Relaxed structures from a DFT study of an O vacancy holding one H in amorphous Ga2O3

They can include metastable forms and reference structures, such as a clean host or a free molecule. Learned potentials proposed many of the starting structures, and made any amorphous part.

A periodic cell (Ga72HO107, charge +1), relaxed in r2SCAN:
180
Lattice="12.8193 0 0 0 12.8193 0 0 0 12.8193" pbc="T T T"
O 3.791 8.059 0.086
Ga 8.283 9.415 0.128
O 12.053 9.693 0.083
O 10.577 2.328 0.329
O 2.739 12.63 0.264
Ga 11.499 3.91 0.358
O 7.978 3.893 0.541
Ga 6.468 1.725 0.645
O 1.734 9.824 0.577
O 5.727 0.049 0.666
Ga 1.628 1.202 0.744
O 8.143 11.181 0.707
Ga 1.805 4.697 0.906
Ga 4.569 6.628 0.937
O 10.499 12.244 0.876
O 0.479 7.342 0.968
Ga 3.162 10.983 1.04
O 0.098 0.365 1.428
Ga 11.499 6.841 1.362
O 8.551 8.257 1.446
O 2.029 2.872 1.484
H 7.09 5.624 1.511
Ga 11.182 1.109 1.595
O 10.999 5.114 1.717
Ga 0.219 9.157 1.774
O 3.495 5.519 1.874
O 4.842 10.652 2.033
Ga 7.446 7.036 2.074
O 5.653 7.657 2.094
Ga 9.094 11.994 2.17
Ga 7.403 3.917 2.325
O 6.648 2.226 2.384
O 12.056 2.821 2.449
O 1.013 5.048 2.629
O 11.492 8.211 2.554
Ga 5.57 12.345 2.554
O 4.34 0.982 2.844
O 12.432 10.575 2.84
O 2.398 11.354 2.845
O 9.841 0.8 2.949
O 1.588 8.428 3.029
Ga 0.526 12.186 3.005
Ga 1.049 3.007 3.069
Ga 5.399 9.25 3.079
O 7.342 12.196 3.074
O 1.628 0.999 3.443
O 8.907 3.958 3.36
Ga 10.845 3.96 3.363
O 5.802 4.399 3.366
Ga 5.115 2.53 3.54
Ga 1.452 6.632 3.53
O 9.48 10.739 3.512
Ga 4.084 5.168 3.595
Ga 10.933 9.552 3.736
O 7.872 6.654 3.832
Ga 3.176 0.008 4.049
Ga 2.368 9.746 4.027
O 6.974 9.409 4.058
O 3.53 3.488 4.177
O 4.1 9.034 4.348
O 12.419 0.051 4.543
Ga 7.857 11.027 4.468
O 4.857 12.033 4.522
O 3.021 6.334 4.551
Ga 8.713 5.239 4.682
O 10.58 5.392 4.69
Ga 9.722 1.251 4.755
O 10.945 2.692 4.879
O 0.995 3.094 4.932
Ga 8.119 8.155 4.878
O 9.942 8.254 4.879
O 5.736 2.05 5.246
O 0.466 6.824 5.155
O 1.71 10.888 5.214
Ga 0.837 1.208 5.322
O 11.635 10.015 5.455
Ga 5.842 0.259 5.681
O 2.539 0.598 5.797
O 8.411 2.093 5.769
Ga 2.603 3.553 5.786
Ga 11.671 6.305 5.863
Ga 11.737 11.802 5.871
O 7.418 12.171 5.865
O 10.066 12.603 5.927
O 7.566 4.9 6.034
Ga 4.249 8.681 6.17
Ga 6.592 3.306 6.29
O 8.576 9.94 6.292
Ga 1.928 6.796 6.389
O 2.441 8.59 6.447
Ga 11.617 3.166 6.507
O 7.302 7.614 6.473
Ga 10.388 9.174 6.569
O 12.355 4.807 6.801
O 5.49 9.852 6.835
O 2.406 5.045 6.903
O 0.014 1.828 6.955
O 5.239 4.496 7.025
Ga 6.324 6.07 7.04
Ga 1.546 10.542 6.971
O 10.868 7.398 7.188
Ga 8.813 11.744 7.232
O 0.149 11.883 7.244
O 3.228 2.641 7.279
O 4.761 7.237 7.264
O 5.004 0.238 7.385
Ga 7.199 9.254 7.426
Ga 3.173 0.764 7.535
Ga 8.852 2.07 7.547
O 10.356 3.091 7.898
O 10.432 10.56 7.933
O 3.102 11.254 7.863
Ga 5.248 11.328 7.935
O 7.235 2.818 7.984
O 0.943 6.836 8.118
Ga 3.632 4.197 8.3
O 7.212 11.089 8.316
O 8.945 0.422 8.354
Ga 0.551 5.04 8.386
O 0.628 9.807 8.469
Ga 0.217 1.248 8.689
Ga 12.035 11.067 8.822
O 6.745 5.804 8.873
Ga 10.836 6.832 8.96
Ga 4.253 7.396 9.046
O 2 0.798 9.053
O 11.723 0.095 9.223
O 7.513 8.754 9.195
Ga 6.647 3.962 9.264
O 1.744 4.061 9.345
O 11.695 5.226 9.348
Ga 0.896 8.21 9.341
O 2.889 8.579 9.316
O 3.705 5.724 9.498
Ga 3.108 10.375 9.503
O 4.901 3.377 9.594
Ga 10.895 3.567 9.732
O 4.976 10.605 9.651
Ga 10.071 0.54 9.808
O 12.492 2.627 9.861
O 9.277 6.689 9.886
O 11.792 8.093 9.886
Ga 7.294 7.13 10.096
Ga 6.906 10.342 10.069
O 9.723 2.237 10.352
O 5.382 7.749 10.44
O 2.016 11.24 10.703
O 7.611 3.811 10.798
O 12.095 10.855 10.77
Ga 2.342 0.22 10.914
O 4.187 0.633 10.878
Ga 1.132 3.222 10.957
O 6.77 11.987 10.999
Ga 4.447 2.45 11.117
O 9.628 12.18 11.095
Ga 3.588 5.216 11.244
O 1.134 8.492 11.187
O 2.989 3.492 11.59
O 10.293 4.364 11.644
Ga 9.458 6.006 11.598
Ga 11.228 8.562 11.575
O 1.267 1.465 11.717
O 7.652 6.37 11.832
Ga 5.014 8.958 11.816
O 6.833 9.367 11.791
O 9.706 9.621 11.776
Ga 0.779 10.25 11.759
Ga 5.136 12.163 11.876
Ga 9.029 2.816 12.024
Ga 8.143 12.393 12.139
Ga 6.721 4.643 12.187
O 4.247 10.599 12.222
Ga 10.815 11.168 12.193
O 5.115 5.576 12.313
O 5.583 2.931 12.447
O 2.302 5.934 12.352
O 0.362 4.112 12.487
O 10.731 7.025 12.49
O 8.046 1.314 12.615
Ga 1.912 7.74 12.667

A periodic cell (Ga72HO107, charge +1), relaxed in HSE06:
180
Lattice="12.8193 0 0 0 12.8193 0 0 0 12.8193" pbc="T T T"
O 3.788 8.048 0.071
Ga 8.277 9.431 0.12
O 12.058 9.696 0.075
O 10.571 2.345 0.34
O 2.732 12.629 0.276
Ga 11.492 3.924 0.351
O 7.966 3.897 0.542
Ga 6.47 1.73 0.64
O 1.733 9.828 0.582
O 5.726 0.058 0.664
Ga 1.621 1.2 0.737
O 8.155 11.197 0.693
Ga 1.803 4.692 0.911
Ga 4.567 6.628 0.934
O 10.504 12.252 0.87
O 0.472 7.354 0.963
Ga 3.156 10.987 1.046
O 0.095 0.383 1.444
Ga 11.497 6.851 1.358
O 8.519 8.267 1.43
O 2.012 2.867 1.482
H 7.075 5.64 1.487
Ga 11.177 1.116 1.592
O 11.019 5.122 1.718
Ga 0.218 9.159 1.774
O 3.505 5.508 1.863
O 4.83 10.661 2.046
Ga 7.429 7.047 2.074
O 5.638 7.667 2.096
Ga 9.1 11.996 2.163
Ga 7.405 3.911 2.324
O 6.654 2.224 2.378
O 12.048 2.829 2.462
O 11.482 8.223 2.544
Ga 5.572 12.351 2.55
O 1.027 5.05 2.63
O 4.352 0.991 2.849
O 12.434 10.577 2.836
O 2.393 11.356 2.863
O 9.85 0.794 2.951
O 1.577 8.421 3.04
Ga 0.526 12.186 3.009
Ga 1.036 3.003 3.066
Ga 5.386 9.256 3.086
O 7.342 12.193 3.06
O 5.807 4.397 3.348
O 1.631 0.999 3.447
O 8.909 3.981 3.352
Ga 10.842 3.967 3.367
Ga 5.133 2.531 3.548
Ga 1.465 6.626 3.544
O 9.473 10.739 3.501
Ga 4.088 5.158 3.578
Ga 10.925 9.555 3.731
O 7.873 6.666 3.826
Ga 3.183 0.019 4.039
Ga 2.359 9.742 4.031
O 6.965 9.416 4.06
O 3.559 3.49 4.193
O 4.091 9.04 4.357
O 3.036 6.323 4.537
Ga 7.853 11.032 4.453
O 4.862 12.05 4.516
O 12.434 0.046 4.552
Ga 8.711 5.254 4.676
O 10.577 5.392 4.702
Ga 9.737 1.246 4.757
O 10.946 2.697 4.883
O 1.015 3.088 4.927
Ga 8.108 8.163 4.878
O 9.925 8.267 4.877
O 0.472 6.8 5.166
O 1.681 10.849 5.228
Ga 0.851 1.206 5.318
O 5.758 2.05 5.252
O 11.617 10.018 5.446
Ga 5.848 0.257 5.683
O 2.542 0.583 5.795
O 8.427 2.086 5.766
Ga 2.611 3.568 5.782
Ga 11.678 6.287 5.877
Ga 11.742 11.796 5.87
O 7.422 12.167 5.854
O 10.073 12.598 5.923
O 7.559 4.905 6.02
Ga 4.247 8.668 6.176
Ga 6.596 3.313 6.298
O 8.573 9.939 6.304
Ga 1.917 6.789 6.409
Ga 11.625 3.152 6.51
O 7.298 7.618 6.47
O 2.449 8.563 6.466
Ga 10.382 9.173 6.562
O 12.361 4.791 6.813
O 5.481 9.843 6.839
O 2.426 5.052 6.902
O 0.023 1.819 6.95
O 5.254 4.495 7.043
Ga 6.333 6.072 7.048
Ga 1.543 10.54 6.985
O 10.872 7.396 7.185
Ga 8.812 11.738 7.224
O 3.225 2.651 7.274
O 4.776 7.237 7.279
O 0.14 11.869 7.252
O 4.993 0.224 7.376
Ga 7.191 9.257 7.425
Ga 3.178 0.783 7.525
Ga 8.857 2.061 7.539
O 10.365 3.068 7.896
O 10.436 10.553 7.929
O 3.101 11.227 7.869
Ga 5.229 11.316 7.934
O 7.254 2.828 7.98
O 0.934 6.827 8.133
O 8.954 0.417 8.346
Ga 3.641 4.201 8.3
O 7.197 11.09 8.312
Ga 0.536 5.039 8.408
O 0.629 9.804 8.48
Ga 0.22 1.238 8.682
Ga 12.03 11.062 8.824
O 6.761 5.799 8.874
O 2.004 0.787 9.039
Ga 10.834 6.84 8.96
Ga 4.252 7.39 9.053
O 11.726 0.094 9.224
O 7.501 8.759 9.192
Ga 6.65 3.958 9.263
O 11.674 5.222 9.341
Ga 0.895 8.209 9.347
O 2.888 8.567 9.327
O 1.741 4.076 9.355
O 3.72 5.715 9.509
Ga 3.101 10.362 9.507
O 4.908 3.366 9.587
Ga 10.901 3.554 9.723
O 4.966 10.603 9.653
Ga 10.073 0.54 9.803
O 12.505 2.629 9.845
O 9.28 6.707 9.887
O 11.796 8.082 9.901
Ga 7.293 7.135 10.09
Ga 6.889 10.344 10.061
O 9.739 2.235 10.359
O 5.384 7.756 10.437
O 2.024 11.238 10.712
O 7.606 3.806 10.8
O 12.099 10.863 10.773
Ga 2.345 0.218 10.903
O 4.183 0.635 10.893
Ga 1.134 3.22 10.958
O 6.764 11.983 11.002
Ga 4.452 2.45 11.113
O 9.63 12.189 11.093
O 1.14 8.495 11.189
Ga 3.583 5.212 11.252
O 2.994 3.488 11.58
O 10.286 4.37 11.647
Ga 9.457 6.012 11.59
Ga 11.224 8.566 11.581
O 1.276 1.461 11.709
O 7.651 6.364 11.814
Ga 5.013 8.96 11.814
O 6.828 9.376 11.785
O 9.711 9.63 11.784
Ga 0.779 10.247 11.76
Ga 5.135 12.163 11.882
Ga 9.026 2.822 12.021
Ga 8.142 12.403 12.125
Ga 6.72 4.646 12.184
O 4.255 10.599 12.234
Ga 10.815 11.173 12.189
O 5.112 5.574 12.312
O 5.584 2.929 12.441
O 2.297 5.927 12.359
O 0.359 4.103 12.488
O 10.719 7.032 12.492
O 8.041 1.321 12.601
Ga 1.907 7.735 12.665

A periodic cell (Ga72HO107, net moment 1 μB), relaxed in r2SCAN:
180
Lattice="12.8193 0 0 0 12.8193 0 0 0 12.8193" pbc="T T T"
O 3.831 7.948 0.067
O 12.062 9.69 0.105
Ga 8.245 9.382 0.169
O 2.751 12.643 0.276
O 10.527 2.35 0.375
Ga 11.443 3.931 0.396
O 7.932 3.985 0.499
O 1.751 9.835 0.602
O 5.739 0.066 0.682
Ga 1.601 1.192 0.733
Ga 6.456 1.763 0.666
Ga 4.671 6.381 0.703
O 8.138 11.165 0.738
Ga 1.832 4.689 0.91
O 10.489 12.259 0.893
H 6.191 5.675 1.036
O 0.49 7.353 0.992
Ga 3.172 10.993 1.061
Ga 11.498 6.851 1.389
O 8.428 8.153 1.432
O 0.09 0.363 1.461
O 2.028 2.85 1.471
Ga 11.177 1.126 1.614
O 11.003 5.13 1.765
O 3.5 5.439 1.761
Ga 0.232 9.164 1.789
Ga 7.348 6.838 2.021
O 5.607 7.615 2.14
O 4.836 10.669 2.056
Ga 9.089 12.006 2.188
Ga 7.435 4.087 2.304
O 6.655 2.366 2.363
O 12.059 2.812 2.478
O 1.021 5.052 2.634
O 11.484 8.236 2.562
Ga 5.573 12.355 2.567
O 12.428 10.59 2.849
O 4.378 1.026 2.855
O 2.396 11.389 2.878
O 9.853 0.803 2.977
Ga 5.405 9.201 3.042
Ga 0.53 12.192 3.032
Ga 1.062 3.028 3.058
O 1.565 8.46 3.066
O 7.345 12.241 3.091
O 8.945 3.938 3.397
Ga 10.87 3.961 3.392
O 5.808 4.473 3.442
O 1.633 1.028 3.463
Ga 5.144 2.601 3.539
Ga 4.088 5.217 3.513
Ga 1.446 6.651 3.53
O 9.474 10.762 3.532
O 7.867 6.661 3.838
Ga 10.943 9.586 3.751
Ga 3.198 0.07 4.044
O 3.506 3.52 4.126
O 6.954 9.461 4.081
Ga 2.374 9.775 4.051
O 4.106 9.094 4.35
O 3.034 6.362 4.486
Ga 7.845 11.063 4.491
O 4.854 12.075 4.542
O 12.426 0.061 4.565
Ga 8.79 5.298 4.651
O 10.655 5.417 4.709
Ga 9.749 1.274 4.768
Ga 8.117 8.189 4.806
O 10.965 2.708 4.919
O 0.97 3.127 4.928
O 9.936 8.305 4.88
O 5.767 2.096 5.242
O 0.48 6.83 5.178
O 1.657 10.878 5.245
Ga 0.848 1.234 5.311
O 11.629 10.054 5.482
Ga 5.841 0.309 5.687
Ga 2.578 3.623 5.731
O 2.545 0.623 5.811
O 8.428 2.111 5.784
Ga 11.706 6.311 5.927
Ga 11.749 11.834 5.914
O 7.423 12.233 5.876
O 10.083 12.655 5.977
O 7.741 4.937 6.077
Ga 4.279 8.696 6.148
Ga 6.775 3.323 6.199
O 8.587 10.022 6.306
Ga 1.927 6.819 6.416
Ga 11.655 3.187 6.536
O 7.379 7.675 6.458
O 2.476 8.59 6.474
Ga 10.37 9.206 6.573
O 5.372 4.546 6.84
O 5.493 9.891 6.833
O 0.029 1.825 6.943
O 12.406 4.816 6.88
O 2.474 5.09 6.87
Ga 6.45 6.117 6.992
Ga 1.553 10.563 7.007
O 4.85 7.266 7.219
O 10.847 7.427 7.206
O 3.212 2.724 7.258
Ga 8.8 11.774 7.254
O 0.154 11.925 7.303
O 4.994 0.278 7.393
Ga 7.203 9.302 7.417
Ga 3.189 0.851 7.535
Ga 8.88 2.068 7.568
O 10.375 3.085 7.906
O 3.107 11.243 7.888
Ga 5.221 11.357 7.94
O 7.279 2.858 7.96
Ga 3.939 4.281 8.038
O 10.436 10.571 7.965
O 0.894 6.887 8.106
O 7.195 11.135 8.327
O 8.945 0.437 8.395
Ga 0.456 5.143 8.541
O 0.62 9.82 8.488
Ga 0.213 1.192 8.651
O 6.782 5.818 8.835
Ga 12.024 11.065 8.868
O 2.015 0.842 9.046
Ga 10.755 6.909 8.992
Ga 4.278 7.405 8.991
O 7.524 8.793 9.18
O 11.715 0.101 9.277
Ga 6.707 3.98 9.264
O 3.746 5.697 9.258
O 2.894 8.566 9.32
O 11.551 5.274 9.357
Ga 0.898 8.229 9.367
O 4.954 3.344 9.476
Ga 3.12 10.365 9.531
O 12.54 2.689 9.725
Ga 10.882 3.573 9.733
O 4.973 10.639 9.659
O 1.551 4.535 9.828
Ga 10.06 0.543 9.86
O 11.788 8.107 9.926
O 9.233 6.778 9.961
Ga 7.258 7.166 10.09
Ga 6.887 10.357 10.076
O 9.753 2.249 10.398
O 5.387 7.815 10.375
O 2.011 11.247 10.708
O 7.61 3.829 10.813
O 12.093 10.859 10.805
Ga 2.337 0.236 10.914
O 4.182 0.625 10.867
Ga 3.215 5.102 10.93
Ga 4.468 2.465 11.034
Ga 1.025 3.175 11.037
O 6.762 11.994 11.028
O 9.606 12.171 11.127
O 1.158 8.495 11.211
O 2.923 3.327 11.504
Ga 11.21 8.55 11.62
O 1.135 1.373 11.717
O 10.262 4.393 11.678
Ga 9.376 6.018 11.657
O 7.561 6.384 11.815
Ga 5.008 8.927 11.84
O 6.821 9.37 11.792
O 9.697 9.616 11.839
Ga 0.789 10.247 11.787
O 4.883 5.456 11.855
Ga 5.12 12.17 11.896
Ga 8.979 2.869 12.045
Ga 6.571 4.665 12.148
O 4.248 10.585 12.239
Ga 10.802 11.161 12.225
Ga 8.122 12.399 12.183
O 2.213 5.88 12.297
O 5.566 2.907 12.407
O 10.703 7.016 12.527
O 8.035 1.333 12.632
O 0.316 4.041 12.571
Ga 1.943 7.683 12.672

A periodic cell (Ga72HO107, net moment 1 μB), relaxed in HSE06:
180
Lattice="12.8193 0 0 0 12.8193 0 0 0 12.8193" pbc="T T T"
O 3.825 7.937 0.055
O 12.064 9.692 0.097
Ga 8.24 9.399 0.157
O 2.75 12.642 0.29
O 10.522 2.364 0.386
Ga 11.434 3.944 0.393
O 7.915 3.982 0.495
O 1.747 9.844 0.608
O 5.74 0.075 0.68
Ga 1.597 1.187 0.73
Ga 6.459 1.771 0.659
Ga 4.66 6.372 0.69
O 8.148 11.18 0.724
Ga 1.829 4.684 0.921
O 10.494 12.264 0.888
H 6.179 5.688 1.035
O 0.484 7.364 0.985
Ga 3.167 10.997 1.068
Ga 11.495 6.862 1.387
O 8.41 8.165 1.409
O 0.087 0.379 1.476
O 2.013 2.845 1.472
Ga 11.173 1.133 1.613
O 11.022 5.138 1.767
O 3.506 5.42 1.751
Ga 0.232 9.166 1.789
Ga 7.334 6.865 2.023
O 5.6 7.634 2.145
O 4.824 10.678 2.07
Ga 9.095 12.008 2.181
Ga 7.433 4.091 2.298
O 6.655 2.371 2.354
O 12.05 2.819 2.492
O 1.032 5.053 2.64
O 11.477 8.247 2.554
Ga 5.575 12.361 2.561
O 12.429 10.591 2.847
O 4.388 1.032 2.86
O 2.391 11.39 2.896
O 9.863 0.797 2.979
Ga 0.53 12.191 3.035
Ga 1.047 3.022 3.056
O 1.553 8.454 3.077
Ga 5.394 9.21 3.055
O 7.347 12.239 3.078
O 8.948 3.958 3.387
Ga 10.866 3.97 3.395
O 5.812 4.473 3.425
O 1.636 1.027 3.467
Ga 5.161 2.601 3.544
Ga 4.093 5.207 3.497
Ga 1.459 6.646 3.546
O 9.469 10.763 3.523
Ga 10.937 9.59 3.747
O 7.877 6.681 3.831
Ga 3.205 0.076 4.036
O 3.531 3.52 4.136
O 6.949 9.47 4.087
Ga 2.366 9.77 4.056
O 4.097 9.099 4.363
O 3.052 6.355 4.465
Ga 7.842 11.07 4.476
O 4.861 12.09 4.537
O 12.442 0.056 4.575
Ga 8.788 5.314 4.639
O 10.652 5.419 4.718
Ga 9.762 1.272 4.768
Ga 8.11 8.199 4.812
O 10.965 2.714 4.924
O 0.989 3.12 4.924
O 9.925 8.318 4.881
O 5.791 2.096 5.243
O 0.487 6.806 5.191
Ga 0.862 1.232 5.309
O 1.636 10.842 5.261
O 11.613 10.06 5.475
Ga 5.846 0.308 5.688
Ga 2.588 3.635 5.722
O 2.55 0.611 5.809
O 8.441 2.108 5.781
Ga 11.71 6.298 5.938
Ga 11.753 11.831 5.915
O 7.427 12.229 5.867
O 10.089 12.654 5.974
O 7.74 4.944 6.059
Ga 6.793 3.326 6.2
Ga 4.276 8.681 6.157
O 8.585 10.019 6.321
Ga 1.913 6.811 6.441
Ga 11.666 3.176 6.537
O 7.373 7.679 6.456
O 2.483 8.562 6.492
Ga 10.367 9.207 6.568
O 5.484 9.882 6.839
O 0.04 1.819 6.939
O 5.393 4.544 6.851
O 12.408 4.806 6.894
O 2.501 5.097 6.858
Ga 6.46 6.118 6.998
Ga 1.549 10.564 7.02
O 3.216 2.733 7.249
O 4.863 7.265 7.235
O 10.85 7.426 7.206
Ga 8.797 11.768 7.248
O 0.146 11.914 7.309
O 4.983 0.263 7.384
Ga 7.194 9.304 7.417
Ga 3.195 0.869 7.524
Ga 8.888 2.056 7.558
O 10.388 3.059 7.903
O 3.106 11.216 7.894
Ga 5.204 11.345 7.938
O 7.304 2.867 7.955
Ga 3.956 4.282 8.031
O 10.443 10.566 7.962
O 0.882 6.88 8.122
O 7.181 11.135 8.323
O 8.955 0.43 8.389
O 0.621 9.82 8.5
Ga 0.218 1.189 8.647
Ga 0.426 5.147 8.568
O 6.796 5.814 8.836
Ga 12.021 11.064 8.871
O 2.02 0.832 9.031
Ga 10.747 6.92 8.994
Ga 4.274 7.392 8.999
O 7.504 8.796 9.178
O 11.72 0.103 9.277
Ga 6.716 3.977 9.258
O 11.516 5.269 9.349
O 3.742 5.682 9.261
O 2.892 8.554 9.328
Ga 0.897 8.23 9.373
O 4.968 3.334 9.463
Ga 3.114 10.351 9.535
O 12.552 2.692 9.716
Ga 10.885 3.558 9.72
O 4.963 10.635 9.66
Ga 10.065 0.543 9.855
O 1.52 4.562 9.856
O 11.792 8.095 9.941
O 9.233 6.802 9.967
Ga 7.253 7.169 10.088
Ga 6.869 10.358 10.07
O 9.769 2.248 10.405
O 5.383 7.812 10.378
O 2.022 11.245 10.717
O 7.61 3.823 10.809
O 12.099 10.869 10.809
Ga 2.34 0.235 10.902
O 4.179 0.623 10.878
Ga 3.207 5.095 10.933
Ga 4.476 2.462 11.021
Ga 1.022 3.176 11.044
O 6.756 11.988 11.031
O 9.61 12.182 11.127
O 1.166 8.498 11.213
O 2.924 3.316 11.468
Ga 11.204 8.553 11.627
O 1.145 1.369 11.712
O 10.252 4.401 11.688
Ga 9.371 6.024 11.653
O 7.557 6.373 11.801
Ga 5.006 8.926 11.842
O 6.816 9.373 11.785
O 9.703 9.626 11.842
Ga 0.79 10.244 11.789
O 4.877 5.44 11.851
Ga 5.119 12.17 11.904
Ga 8.977 2.875 12.045
Ga 6.568 4.661 12.138
Ga 10.803 11.167 12.221
Ga 8.121 12.408 12.169
O 2.213 5.87 12.308
O 4.257 10.584 12.253
O 5.568 2.9 12.393
O 10.691 7.023 12.531
O 8.031 1.339 12.618
O 0.311 4.03 12.579
Ga 1.937 7.673 12.669

A periodic cell (Ga72HO107, charge -1), relaxed in r2SCAN:
180
Lattice="12.8193 0 0 0 12.8193 0 0 0 12.8193" pbc="T T T"
O 12.043 9.65 0.091
O 3.593 8.033 0.16
Ga 8.252 9.35 0.159
O 10.635 2.301 0.319
Ga 11.544 3.89 0.349
H 5.938 7.799 0.266
O 2.896 12.637 0.325
O 8.082 3.938 0.407
O 1.661 9.986 0.633
O 5.782 0.043 0.699
Ga 1.703 1.159 0.725
Ga 6.494 1.746 0.665
O 8.182 11.148 0.726
Ga 1.903 4.664 0.904
Ga 4.657 6.693 0.901
O 10.544 12.229 0.879
O 0.463 7.325 0.979
Ga 3.208 10.943 1.057
O 0.162 0.336 1.423
Ga 11.486 6.823 1.381
O 2.069 2.84 1.457
O 8.224 8.213 1.516
Ga 11.241 1.092 1.593
O 11.034 5.082 1.711
O 3.549 5.481 1.785
Ga 0.223 9.173 1.764
Ga 7.319 6.727 2.044
O 4.869 10.592 2.088
Ga 7.412 4.256 2.188
Ga 9.123 11.991 2.162
O 6.573 2.556 2.274
O 12.091 2.799 2.451
O 5.48 7.378 2.528
O 11.473 8.22 2.544
O 1.044 5.044 2.598
Ga 5.587 12.317 2.574
O 9.892 0.779 2.946
O 4.425 1.036 2.858
O 12.427 10.579 2.856
O 2.425 11.387 2.906
O 1.57 8.454 3.033
Ga 0.563 12.172 3.014
Ga 1.104 3.02 3.055
Ga 5.398 9.143 3.133
O 7.37 12.24 3.081
O 8.91 3.916 3.32
Ga 10.832 3.923 3.344
O 1.654 1.039 3.439
Ga 5.135 2.66 3.53
Ga 1.433 6.646 3.504
O 9.486 10.737 3.512
Ga 4.128 5.29 3.558
O 5.794 4.501 3.675
O 7.958 6.633 3.833
Ga 10.949 9.562 3.756
Ga 3.222 0.085 4.015
O 3.449 3.545 4.069
O 6.965 9.434 4.107
Ga 2.351 9.769 4.054
O 4.072 9.105 4.415
O 12.449 0.054 4.54
O 2.977 6.363 4.537
Ga 7.863 11.038 4.468
O 4.87 12.06 4.522
Ga 9.744 1.237 4.747
Ga 8.71 5.184 4.657
O 10.588 5.359 4.688
Ga 8.133 8.141 4.809
O 10.964 2.673 4.875
O 0.979 3.119 4.926
O 9.958 8.276 4.895
O 0.438 6.84 5.139
O 5.722 2.079 5.232
O 1.579 10.828 5.248
Ga 0.846 1.241 5.3
O 11.629 10.031 5.484
Ga 5.861 0.296 5.666
O 8.431 2.082 5.737
Ga 2.607 3.628 5.713
O 2.526 0.564 5.78
Ga 11.646 6.309 5.849
Ga 11.781 11.813 5.884
O 7.43 12.203 5.856
O 10.098 12.602 5.937
O 7.63 4.907 6.086
Ga 6.562 3.371 6.234
Ga 4.234 8.707 6.213
O 8.592 9.986 6.301
Ga 1.9 6.819 6.374
O 7.303 7.646 6.427
Ga 11.604 3.176 6.504
O 2.428 8.592 6.503
Ga 10.378 9.187 6.587
O 12.35 4.813 6.793
O 5.491 9.888 6.824
O 0 1.829 6.937
O 2.396 5.076 6.881
O 5.232 4.55 6.992
Ga 6.344 6.114 7.012
Ga 1.542 10.527 7.014
O 3.227 2.682 7.2
O 10.868 7.402 7.193
Ga 8.814 11.757 7.229
O 4.78 7.277 7.295
O 0.152 11.906 7.298
O 4.986 0.258 7.362
Ga 7.195 9.274 7.393
Ga 3.178 0.824 7.487
Ga 8.832 2.086 7.52
O 7.201 2.818 7.921
O 10.348 3.086 7.906
O 3.1 11.203 7.89
Ga 5.226 11.351 7.927
O 10.425 10.551 7.973
O 0.923 6.837 8.122
O 8.936 0.441 8.343
Ga 3.631 4.22 8.256
O 7.208 11.129 8.306
Ga 0.552 5.036 8.378
O 0.592 9.791 8.485
Ga 0.183 1.208 8.651
O 6.74 5.836 8.841
Ga 12.019 11.056 8.856
O 1.996 0.811 8.995
Ga 10.846 6.819 8.959
Ga 4.282 7.4 9.089
O 7.509 8.769 9.143
O 11.689 0.086 9.242
Ga 6.64 3.986 9.2
O 1.748 4.046 9.319
O 11.705 5.209 9.336
O 2.88 8.552 9.339
Ga 0.896 8.205 9.359
O 4.897 3.353 9.511
O 3.713 5.715 9.477
Ga 3.159 10.334 9.551
O 4.99 10.637 9.635
Ga 10.027 0.509 9.825
O 12.505 2.598 9.844
Ga 10.905 3.547 9.752
O 9.289 6.681 9.877
O 11.792 8.069 9.914
Ga 6.898 10.389 10.048
Ga 7.294 7.163 10.075
O 9.73 2.208 10.376
O 5.409 7.768 10.466
O 7.633 3.839 10.698
O 2.046 11.226 10.719
Ga 2.349 0.213 10.81
O 4.187 0.583 10.835
O 12.107 10.88 10.804
Ga 1.151 3.179 10.941
Ga 4.493 2.397 11.033
O 6.726 12.07 10.995
O 9.579 12.131 11.098
Ga 3.599 5.147 11.211
O 1.111 8.498 11.211
O 3.017 3.404 11.526
O 10.358 4.342 11.605
Ga 9.442 5.949 11.58
Ga 11.224 8.511 11.609
O 1.287 1.395 11.701
O 6.939 9.48 11.687
O 7.654 6.369 11.786
O 9.717 9.57 11.839
Ga 0.783 10.26 11.796
Ga 5.105 12.14 11.926
Ga 5.17 8.813 12.042
Ga 9.068 2.779 12.052
Ga 6.739 4.634 12.114
O 2.231 5.822 12.239
Ga 10.791 11.133 12.204
Ga 8.093 12.365 12.164
O 5.668 2.856 12.317
O 5.09 5.489 12.268
O 4.324 10.511 12.276
O 0.401 4.035 12.484
O 10.691 6.984 12.518
Ga 1.855 7.595 12.617
O 8.104 1.28 12.706
